Ti2TaMoNi2 (P4mm)

Ti2TaMoNi2 was derived from TiMoCu (P4/nmm; itself a constructed crystal) by making a 1 + 1 superlattice of Mo and Ta (100) planes (on the ordered crystal's own axes), then replacing Cu by Ni.

PBEsol: plane-wave DFT (our DFT code), gave the structure
HSE06: hybrid DFT (our DFT code), relaxed for itself
PET-OMat-S: machine-learned potential, relaxed for itself
r2SCAN: meta-GGA DFT (our DFT code), relaxed for itself

Computing times, on virtual CPUs of a shared AMD EPYC server
Method | k-points | One run
PBEsol (our DFT code) | 11×11×4 | 35 s on 1 CPU
r2SCAN (our DFT code) | 11×11×4 | 30 s on 1 CPU
HSE06 (our DFT code) | 9×9×3 | 77 s on 2 CPUs
HSE12s (our DFT code) | 9×9×3 | 73 s on 2 CPUs
RPA@r2SCAN (VASP) | n/a | not given
PET-OMat-S | n/a | under 1 s on 1 CPU
One run is the wall time to compute the 6-atom cell from scratch, at fixed geometry with those k-points, plus any analysis of its bands, orbitals and charges, which differs between methods. The RPA's time for a cell covers about twenty starts of its program, on the primitive cell and several k-meshes, which count as one run.

The properties listed below are for a state with no moment on Ni. HSE06 tends to make a metal's bands too wide and its moments too large, so a GGA is often nearer to measurement. The density of states is a broadened average over interpolated bands, and can be 20% or more from the value at the Fermi level itself.

data_Ti2TaMoNi2
_symmetry_space_group_name_H-M 'P4mm'
_symmetry_Int_Tables_number 99
_cell_length_a 3.138
_cell_length_b 3.138
_cell_length_c 8.64
_cell_angle_alpha 90
_cell_angle_beta 90
_cell_angle_gamma 90
loop_
_atom_site_label
_atom_site_fract_x
_atom_site_fract_y
_atom_site_fract_z
Ti1 0 0 0.2217
Ti2 0.5 0.5 0.7857
Ni1 0 0 0.9241
Ni2 0.5 0.5 0.0788
Ta1 0 0 0.5807
Mo1 0.5 0.5 0.4091

Formation energy (eV/atom): PBEsol gives −0.254, HSE06 gives −0.206, PET-OMat-S gives −0.238, r2SCAN gives −0.225
Volume per atom (Å³): PBEsol gives 14.18, HSE06 gives 14.50, PET-OMat-S gives 14.67, r2SCAN gives 14.48
Bulk modulus (GPa): PBEsol gives 184, PET-OMat-S gives 164
Density of states at E_F (states/eV per atom): PBEsol gives 0.96, HSE06 gives 0.73, r2SCAN gives 0.94
Shear modulus (GPa): PBEsol gives 35, PET-OMat-S gives 40
Debye temperature from elasticity (K): PBEsol gives 266, PET-OMat-S gives 288

It has no band gap in PBEsol. It has none in HSE06 or HSE12s either.

At 0 K, PBEsol finds no imaginary vibration at the zone centre, though r2SCAN finds it unstable against strain. The RPA's numerical error is about 5 meV per atom in a crystal with a clear gap and 15 in one without, or at times three times that, so it doesn't resolve smaller differences. Its formation energies count from magnetic elements whose own energies can be 0.1 to 0.2 eV per atom off. In RPA@r2SCAN (VASP), at the PBEsol geometry and so with some strain energy, this crystal's formation energy from the elements is −0.213 eV/atom.